Relaxed structures from a DFT study of Rh on Mo's site at the 1/2⟨111⟩ 71° mixed dislocation in Mo (Im-3m)

They can include metastable forms and reference structures, such as a clean host or a free molecule. Learned potentials proposed many of the starting structures, and made any amorphous part.

The defect in the dipole's cell (Mo608Rh), relaxed in PBEsol with the first 420 atoms held:
609
Lattice="37.2058 0 -0.4518 1.2365 31.0146 0.4354 0 0 8.1315" pbc="T T T"
Mo 36.503 13.11 -0.17
Mo 28.993 4.07 -0.117
Mo 36.82 4.25 -0.085
Mo 21.181 4.267 -0.144
Mo 25.13 6.333 -0.12
Mo 32.86 6.316 -0.112
Mo 17.371 6.608 -0.111
Mo 28.992 8.49 -0.117
Mo 36.648 8.634 -0.127
Mo 21.357 8.67 -0.1
Mo 32.789 10.741 -0.128
Mo 25.204 10.775 -0.101
Mo 28.992 12.929 -0.115
Mo 21.506 13.174 -0.055
Mo 13.905 9.036 0.001
Mo 17.725 11.089 -0.047
Mo 14.124 13.567 0.037
Mo 17.855 15.637 0.018
Mo 10.41 11.468 0.111
Mo 10.399 15.875 0.106
Mo 6.924 9.01 0.228
Mo 6.688 13.537 0.182
Mo 2.95 15.581 0.2
Mo 3.434 6.584 0.337
Mo 3.089 11.046 0.273
Mo 3.693 2.279 0.429
Mo 7.634 4.643 0.438
Mo 38.205 30.953 0.424
Mo 7.77 0.3 0.521
Mo 15.705 0.194 0.643
Mo 11.747 2.535 0.604
Mo 19.779 2.158 0.719
Mo 15.888 4.507 0.737
Mo 11.963 6.821 0.708
Mo 35.222 15.301 0.719
Mo 35.569 2.031 0.842
Mo 31.592 4.093 0.797
Mo 23.794 4.17 0.767
Mo 27.705 6.286 0.785
Mo 35.445 6.386 0.794
Mo 19.969 6.503 0.786
Mo 31.546 8.502 0.784
Mo 23.896 8.584 0.795
Mo 16.336 8.886 0.841
Mo 27.727 10.72 0.792
Mo 35.31 10.815 0.764
Mo 20.198 10.967 0.831
Mo 31.505 12.939 0.774
Mo 23.987 13.062 0.827
Mo 16.582 13.432 0.902
Mo 20.321 15.509 0.894
Mo 5.072 28.987 0.946
Mo 9.275 9.206 1.041
Mo 12.848 11.391 0.952
Mo 9.16 13.642 1.036
Mo 12.898 15.846 0.98
Mo 16.654 17.957 0.961
Mo 9.136 18.08 1.014
Mo 5.331 20.204 1.024
Mo 12.914 20.298 0.997
Mo 16.745 22.435 0.993
Mo 9.094 22.517 1.004
Mo 5.196 24.632 0.994
Mo 12.935 24.733 1.003
Mo 16.847 26.849 1.021
Mo 9.049 26.926 0.991
Mo 12.955 29.146 1.013
Mo 5.542 11.198 1.137
Mo 5.418 15.718 1.07
Mo 1.664 17.777 1.082
Mo 6.079 6.699 1.244
Mo 1.978 8.735 1.219
Mo 1.771 13.242 1.159
Mo 2.253 4.361 1.279
Mo 2.436 0.066 1.365
Mo 6.379 2.417 1.367
Mo 10.411 0.344 1.469
Mo 10.405 4.759 1.465
Mo 18.37 0.067 1.57
Mo 14.434 2.425 1.569
Mo 37.691 15.438 1.589
Mo 26.396 4.1 1.68
Mo 34.199 4.157 1.712
Mo 18.549 4.379 1.656
Mo 30.28 6.28 1.691
Mo 22.553 6.41 1.687
Mo 14.726 6.717 1.691
Mo 26.442 8.519 1.693
Mo 34.1 8.553 1.686
Mo 18.83 8.77 1.719
Mo 30.258 10.707 1.687
Mo 22.694 10.862 1.719
Mo 26.483 12.975 1.71
Mo 34.012 13.005 1.66
Mo 15.277 11.234 1.798
Mo 19.039 13.299 1.776
Mo 19.135 17.845 1.843
Mo 11.562 9.219 1.891
Mo 11.65 13.653 1.893
Mo 7.902 15.827 1.942
Mo 15.384 15.757 1.855
Mo 11.649 18.09 1.903
Mo 15.437 20.244 1.889
Mo 7.852 20.278 1.916
Mo 3.993 22.384 1.915
Mo 11.648 22.529 1.905
Mo 7.78 24.703 1.9
Mo 15.511 24.686 1.909
Mo 3.821 26.769 1.873
Mo 11.648 26.949 1.905
Mo 7.714 29.086 1.871
Mo 15.577 29.082 1.937
Mo 7.973 11.368 1.982
Mo 4.231 13.387 2.03
Mo 4.138 17.908 1.959
Mo 0.83 6.478 2.149
Mo 4.482 8.855 2.097
Mo 0.609 10.919 2.105
Mo 1.02 2.149 2.216
Mo 4.919 4.491 2.198
Mo 8.834 6.815 2.218
Mo 5.109 0.192 2.293
Mo 9.07 2.532 2.331
Mo 13.05 0.301 2.416
Mo 17.114 2.289 2.507
Mo 13.177 4.653 2.495
Mo 36.503 13.11 2.54
Mo 28.993 4.07 2.593
Mo 36.82 4.25 2.625
Mo 21.181 4.267 2.567
Mo 25.13 6.333 2.59
Mo 32.86 6.316 2.599
Mo 17.371 6.608 2.6
Mo 28.992 8.49 2.594
Mo 36.648 8.634 2.584
Mo 21.357 8.67 2.61
Mo 32.789 10.741 2.583
Mo 25.204 10.775 2.61
Mo 28.992 12.929 2.596
Mo 13.905 9.036 2.712
Mo 17.725 11.089 2.663
Mo 21.506 13.174 2.656
Mo 14.124 13.567 2.748
Mo 17.855 15.637 2.729
Mo 2.414 28.87 2.735
Mo 10.41 11.467 2.822
Mo 10.399 15.875 2.816
Mo 6.629 18.014 2.839
Mo 14.158 18.044 2.789
Mo 2.826 20.1 2.846
Mo 17.947 20.157 2.78
Mo 10.383 20.311 2.812
Mo 6.541 22.465 2.813
Mo 14.199 22.5 2.805
Mo 2.604 24.541 2.802
Mo 10.36 24.739 2.807
Mo 6.441 26.862 2.786
Mo 14.244 26.919 2.819
Mo 10.339 29.147 2.796
Mo 6.924 9.01 2.939
Mo 6.688 13.537 2.893
Mo 2.95 15.581 2.911
Mo 18.212 28.98 2.86
Mo 3.434 6.584 3.047
Mo 3.089 11.046 2.983
Mo 3.693 2.279 3.139
Mo 7.634 4.643 3.148
Mo 38.205 30.953 3.135
Mo 7.77 0.3 3.232
Mo 11.747 2.535 3.315
Mo 15.705 0.194 3.353
Mo 19.779 2.158 3.43
Mo 15.888 4.507 3.448
Mo 11.963 6.821 3.419
Mo 35.222 15.301 3.429
Mo 31.592 4.093 3.508
Mo 23.794 4.17 3.477
Mo 27.705 6.286 3.495
Mo 35.445 6.386 3.505
Mo 19.969 6.503 3.497
Mo 31.546 8.502 3.495
Mo 23.896 8.584 3.505
Mo 27.727 10.72 3.502
Mo 35.31 10.815 3.475
Mo 20.198 10.967 3.542
Mo 31.505 12.939 3.485
Mo 23.987 13.062 3.537
Mo 35.569 2.031 3.553
Mo 16.336 8.886 3.552
Mo 16.582 13.432 3.612
Mo 20.321 15.509 3.605
Mo 12.848 11.391 3.662
Mo 9.16 13.642 3.746
Mo 12.898 15.846 3.691
Mo 16.654 17.957 3.672
Mo 9.136 18.08 3.725
Mo 5.331 20.204 3.735
Mo 12.914 20.298 3.707
Mo 16.745 22.435 3.704
Mo 9.094 22.517 3.714
Mo 5.196 24.632 3.704
Mo 12.935 24.733 3.714
Mo 16.847 26.849 3.732
Mo 9.049 26.926 3.701
Mo 5.072 28.987 3.657
Mo 12.955 29.146 3.724
Mo 9.274 9.205 3.752
Mo 5.542 11.198 3.848
Mo 5.418 15.718 3.78
Mo 1.664 17.777 3.792
Mo 1.978 8.735 3.929
Mo 1.771 13.242 3.869
Mo 2.253 4.361 3.99
Mo 6.079 6.699 3.954
Mo 2.436 0.066 4.075
Mo 6.379 2.417 4.078
Mo 10.411 0.344 4.179
Mo 10.405 4.759 4.176
Mo 18.37 0.067 4.28
Mo 14.434 2.425 4.279
Mo 37.691 15.438 4.299
Mo 26.396 4.1 4.39
Mo 34.199 4.157 4.423
Mo 18.549 4.379 4.367
Mo 30.28 6.28 4.402
Mo 22.553 6.41 4.398
Mo 14.726 6.717 4.402
Mo 26.442 8.519 4.404
Mo 34.1 8.553 4.396
Mo 18.83 8.77 4.429
Mo 30.258 10.707 4.397
Mo 22.694 10.862 4.429
Mo 26.483 12.975 4.42
Mo 34.012 13.005 4.37
Mo 15.277 11.234 4.509
Mo 19.039 13.299 4.487
Mo 11.562 9.219 4.602
Mo 11.65 13.653 4.603
Mo 15.384 15.757 4.565
Mo 19.135 17.845 4.553
Mo 11.649 18.09 4.613
Mo 15.437 20.244 4.6
Mo 7.852 20.278 4.627
Mo 3.993 22.384 4.626
Mo 11.648 22.529 4.616
Mo 7.78 24.703 4.61
Mo 15.511 24.686 4.619
Mo 3.821 26.769 4.584
Mo 11.648 26.949 4.616
Mo 7.714 29.086 4.581
Mo 15.577 29.082 4.647
Mo 7.973 11.368 4.693
Mo 4.231 13.387 4.741
Mo 7.902 15.827 4.653
Mo 4.138 17.908 4.669
Mo 4.482 8.855 4.808
Mo 0.609 10.919 4.816
Mo 1.02 2.149 4.926
Mo 4.919 4.491 4.909
Mo 0.83 6.478 4.86
Mo 8.834 6.815 4.928
Mo 5.109 0.192 5.004
Mo 9.07 2.532 5.041
Mo 13.05 0.301 5.126
Mo 17.114 2.289 5.218
Mo 13.177 4.653 5.205
Mo 28.993 4.07 5.304
Mo 36.82 4.25 5.336
Mo 21.181 4.267 5.277
Mo 25.13 6.333 5.301
Mo 32.86 6.316 5.309
Mo 17.371 6.608 5.31
Mo 28.992 8.49 5.304
Mo 36.648 8.634 5.294
Mo 21.357 8.67 5.321
Mo 32.788 10.741 5.293
Mo 25.204 10.775 5.32
Mo 28.992 12.929 5.307
Mo 36.503 13.11 5.251
Mo 13.905 9.036 5.422
Mo 17.725 11.089 5.374
Mo 21.506 13.174 5.366
Mo 17.855 15.637 5.439
Mo 2.414 28.87 5.445
Mo 10.41 11.467 5.532
Mo 14.124 13.567 5.459
Mo 10.399 15.875 5.527
Mo 14.158 18.044 5.5
Mo 17.947 20.157 5.49
Mo 10.383 20.311 5.522
Mo 6.541 22.465 5.524
Mo 14.199 22.5 5.516
Mo 2.604 24.541 5.512
Mo 10.36 24.739 5.518
Mo 6.441 26.862 5.497
Mo 14.244 26.919 5.529
Mo 10.339 29.147 5.507
Mo 6.924 9.01 5.649
Mo 6.688 13.537 5.603
Mo 2.95 15.581 5.621
Mo 6.629 18.014 5.55
Mo 2.826 20.1 5.556
Mo 18.212 28.98 5.57
Mo 3.089 11.046 5.694
Mo 3.693 2.279 5.85
Mo 3.434 6.584 5.758
Mo 38.205 30.953 5.845
Mo 7.77 0.3 5.942
Mo 7.634 4.642 5.859
Mo 11.747 2.535 6.025
Mo 15.705 0.194 6.064
Mo 19.779 2.158 6.14
Mo 11.963 6.821 6.129
Mo 35.222 15.301 6.14
Mo 31.592 4.093 6.218
Mo 23.794 4.17 6.188
Mo 15.888 4.507 6.158
Mo 27.705 6.286 6.206
Mo 35.445 6.386 6.215
Mo 19.969 6.503 6.207
Mo 31.546 8.502 6.205
Mo 23.896 8.584 6.216
Mo 27.727 10.72 6.213
Mo 35.31 10.815 6.185
Mo 31.505 12.939 6.195
Mo 23.987 13.062 6.248
Mo 35.569 2.031 6.263
Mo 16.336 8.886 6.262
Mo 20.198 10.967 6.252
Mo 16.582 13.432 6.323
Mo 20.321 15.509 6.315
Mo 12.848 11.39 6.373
Mo 12.898 15.846 6.401
Mo 16.654 17.957 6.382
Mo 9.136 18.08 6.435
Mo 5.331 20.204 6.445
Mo 12.914 20.298 6.418
Mo 16.745 22.435 6.415
Mo 9.094 22.517 6.425
Mo 5.196 24.632 6.415
Mo 12.935 24.733 6.424
Mo 16.847 26.849 6.442
Mo 9.049 26.926 6.412
Mo 5.072 28.987 6.367
Mo 12.955 29.146 6.434
Mo 9.274 9.206 6.463
Mo 9.16 13.642 6.457
Mo 5.418 15.718 6.491
Mo 1.664 17.777 6.503
Mo 1.978 8.735 6.64
Mo 5.542 11.198 6.558
Mo 1.771 13.242 6.58
Mo 2.253 4.361 6.7
Mo 6.079 6.699 6.665
Mo 2.436 0.066 6.786
Mo 6.379 2.417 6.789
Mo 10.411 0.344 6.89
Mo 10.405 4.758 6.887
Mo 18.37 0.067 6.991
Mo 14.434 2.425 6.99
Mo 37.691 15.438 7.009
Mo 26.396 4.1 7.101
Mo 34.199 4.157 7.134
Mo 18.549 4.379 7.078
Mo 30.28 6.28 7.113
Mo 22.553 6.41 7.109
Mo 14.726 6.717 7.113
Mo 26.442 8.519 7.115
Mo 34.1 8.553 7.107
Mo 18.83 8.77 7.14
Mo 30.258 10.707 7.108
Mo 22.694 10.862 7.14
Mo 26.483 12.975 7.131
Mo 34.012 13.005 7.081
Mo 15.277 11.234 7.22
Mo 19.039 13.299 7.198
Mo 11.562 9.219 7.313
Mo 11.65 13.653 7.314
Mo 15.384 15.757 7.276
Mo 19.135 17.845 7.264
Mo 11.649 18.09 7.324
Mo 15.437 20.244 7.311
Mo 7.852 20.278 7.338
Mo 3.993 22.384 7.337
Mo 11.648 22.529 7.327
Mo 7.78 24.703 7.321
Mo 15.511 24.686 7.33
Mo 3.821 26.769 7.295
Mo 11.648 26.949 7.327
Mo 7.714 29.086 7.292
Mo 7.973 11.368 7.404
Mo 7.902 15.827 7.364
Mo 4.138 17.908 7.38
Mo 15.577 29.082 7.358
Mo 4.482 8.855 7.519
Mo 0.609 10.919 7.527
Mo 4.231 13.387 7.452
Mo 1.02 2.149 7.637
Mo 4.919 4.491 7.62
Mo 0.83 6.478 7.571
Mo 8.834 6.815 7.639
Mo 5.109 0.192 7.715
Mo 13.05 0.301 7.837
Mo 9.07 2.532 7.752
Mo 17.114 2.289 7.929
Mo 13.177 4.653 7.916
Mo 14.158 18.044 8.211
Mo 17.947 20.157 8.201
Mo 10.383 20.311 8.233
Mo 6.541 22.465 8.235
Mo 14.199 22.5 8.227
Mo 2.604 24.541 8.223
Mo 10.36 24.739 8.229
Mo 6.441 26.862 8.208
Mo 14.244 26.919 8.24
Mo 2.414 28.87 8.156
Mo 10.339 29.147 8.218
Mo 6.629 18.014 8.261
Mo 2.826 20.1 8.267
Mo 18.212 28.98 8.281
Mo 32.737 15.197 -0.155
Mo 25.066 1.931 -0.145
Mo 32.926 1.934 -0.08
Mo 25.257 15.261 -0.069
Mo 21.601 17.716 0.011
Mo 25.353 19.767 -0.015
Mo 21.804 22.247 0.07
Mo 25.922 24.273 0.105
Mo 22.098 26.638 0.136
Mo 26.227 28.566 0.233
Mo 22.277 30.948 0.222
Mo 30.292 26.341 0.291
Mo 30.231 30.672 0.324
Mo 34.27 28.609 0.424
Mo 34.571 24.323 0.549
Mo 35.092 19.826 0.649
Mo 31.477 17.389 0.749
Mo 31.331 21.84 0.733
Mo 27.684 1.871 0.777
Mo 27.744 15.175 0.805
Mo 27.789 19.65 0.831
Mo 24.058 17.582 0.885
Mo 24.292 22.12 0.944
Mo 20.438 20.05 0.956
Mo 1.457 22.282 1.021
Mo 20.673 24.517 1.001
Mo 1.186 26.658 0.961
Mo 24.766 26.496 1.056
Mo 20.866 28.86 1.072
Rh 29.27 24.155 1.176
Mo 28.904 28.462 1.193
Mo 24.943 30.815 1.153
Mo 32.875 30.725 1.27
Mo 33.024 26.381 1.356
Mo 36.951 28.742 1.361
Mo 37.548 19.973 1.515
Mo 37.215 24.434 1.451
Mo 22.431 2.035 1.641
Mo 33.949 17.487 1.604
Mo 33.702 22.017 1.551
Mo 30.299 1.872 1.704
Mo 30.241 15.15 1.68
Mo 26.517 17.451 1.746
Mo 30.215 19.581 1.669
Mo 22.785 15.379 1.768
Mo 22.91 19.924 1.833
Mo 26.724 21.989 1.78
Mo 19.281 22.349 1.888
Mo 23.262 24.405 1.905
Mo 19.462 26.754 1.933
Mo 27.483 26.305 2.019
Mo 23.537 28.721 1.997
Mo 27.596 30.702 2.088
Mo 31.583 28.492 2.175
Mo 35.535 30.83 2.207
Mo 31.872 24.188 2.315
Mo 35.731 26.533 2.302
Mo 36.157 22.164 2.4
Mo 36.408 17.634 2.468
Mo 32.658 19.664 2.509
Mo 25.066 1.932 2.564
Mo 32.928 1.935 2.63
Mo 32.737 15.198 2.555
Mo 25.259 15.262 2.642
Mo 28.991 17.374 2.6
Mo 29.074 21.874 2.596
Mo 21.6 17.717 2.721
Mo 25.36 19.787 2.695
Mo 21.803 22.247 2.779
Mo 25.884 24.286 2.815
Mo 18.089 24.61 2.812
Mo 22.095 26.638 2.846
Mo 26.217 28.577 2.939
Mo 22.276 30.949 2.932
Mo 30.264 26.247 3.041
Mo 30.23 30.671 3.034
Mo 34.266 28.607 3.135
Mo 34.596 24.321 3.261
Mo 35.091 19.826 3.358
Mo 27.684 1.87 3.488
Mo 27.744 15.175 3.516
Mo 31.478 17.387 3.458
Mo 27.785 19.631 3.54
Mo 31.358 21.814 3.461
Mo 24.057 17.58 3.592
Mo 20.439 20.05 3.667
Mo 24.288 22.12 3.657
Mo 1.456 22.282 3.732
Mo 20.668 24.517 3.714
Mo 1.186 26.658 3.671
Mo 28.567 24.2 3.807
Mo 24.76 26.499 3.771
Mo 20.867 28.859 3.783
Mo 28.903 28.464 3.898
Mo 24.943 30.814 3.863
Mo 32.874 30.724 3.98
Mo 33.023 26.382 4.065
Mo 36.954 28.743 4.071
Mo 37.55 19.972 4.226
Mo 37.211 24.435 4.163
Mo 33.948 17.489 4.314
Mo 33.713 22.016 4.265
Mo 30.3 1.873 4.413
Mo 22.433 2.033 4.352
Mo 30.24 15.149 4.391
Mo 30.219 19.568 4.377
Mo 22.786 15.379 4.479
Mo 26.517 17.452 4.454
Mo 22.909 19.923 4.541
Mo 26.718 21.974 4.482
Mo 19.281 22.349 4.599
Mo 23.264 24.407 4.614
Mo 19.461 26.754 4.644
Mo 27.464 26.349 4.74
Mo 23.536 28.723 4.709
Mo 27.592 30.709 4.798
Mo 31.572 28.482 4.879
Mo 35.535 30.829 4.917
Mo 31.849 24.202 5.011
Mo 35.733 26.535 5.014
Mo 36.157 22.162 5.112
Mo 36.407 17.634 5.179
Mo 32.66 19.66 5.225
Mo 25.066 1.931 5.275
Mo 32.925 1.934 5.341
Mo 32.737 15.197 5.266
Mo 28.993 17.372 5.312
Mo 29.059 21.806 5.298
Mo 25.258 15.26 5.353
Mo 21.6 17.716 5.432
Mo 25.352 19.769 5.403
Mo 21.799 22.249 5.491
Mo 25.901 24.289 5.538
Mo 18.087 24.61 5.523
Mo 22.097 26.635 5.559
Mo 22.276 30.948 5.643
Mo 30.235 26.244 5.737
Mo 26.224 28.564 5.658
Mo 30.231 30.67 5.744
Mo 34.27 28.61 5.842
Mo 34.571 24.322 5.97
Mo 35.094 19.824 6.069
Mo 27.685 1.869 6.198
Mo 27.743 15.176 6.226
Mo 31.476 17.386 6.169
Mo 27.787 19.626 6.249
Mo 31.348 21.832 6.168
Mo 24.058 17.58 6.303
Mo 20.439 20.05 6.377
Mo 24.283 22.118 6.36
Mo 1.456 22.283 6.443
Mo 20.668 24.515 6.425
Mo 1.185 26.657 6.382
Mo 28.681 24.165 6.522
Mo 24.764 26.498 6.486
Mo 20.865 28.859 6.493
Mo 28.893 28.481 6.608
Mo 24.945 30.812 6.574
Mo 32.875 30.722 6.689
Mo 33.03 26.388 6.773
Mo 36.953 28.743 6.782
Mo 37.549 19.973 6.936
Mo 37.211 24.435 6.873
Mo 33.948 17.488 7.026
Mo 33.703 22.019 6.98
Mo 30.301 1.873 7.124
Mo 22.432 2.035 7.063
Mo 30.242 15.149 7.102
Mo 30.223 19.574 7.098
Mo 22.785 15.379 7.19
Mo 26.518 17.451 7.168
Mo 26.691 21.947 7.178
Mo 22.907 19.921 7.254
Mo 19.281 22.349 7.31
Mo 23.276 24.408 7.329
Mo 19.461 26.753 7.354
Mo 23.537 28.722 7.419
Mo 27.517 26.3 7.479
Mo 27.594 30.706 7.511
Mo 31.586 28.499 7.586
Mo 35.536 30.83 7.628
Mo 31.824 24.227 7.708
Mo 35.731 26.531 7.724
Mo 36.155 22.165 7.822
Mo 36.407 17.633 7.889
Mo 32.662 19.66 7.932
Mo 28.99 17.376 8.024
Mo 29.004 21.85 8.009
Mo 18.087 24.61 8.234
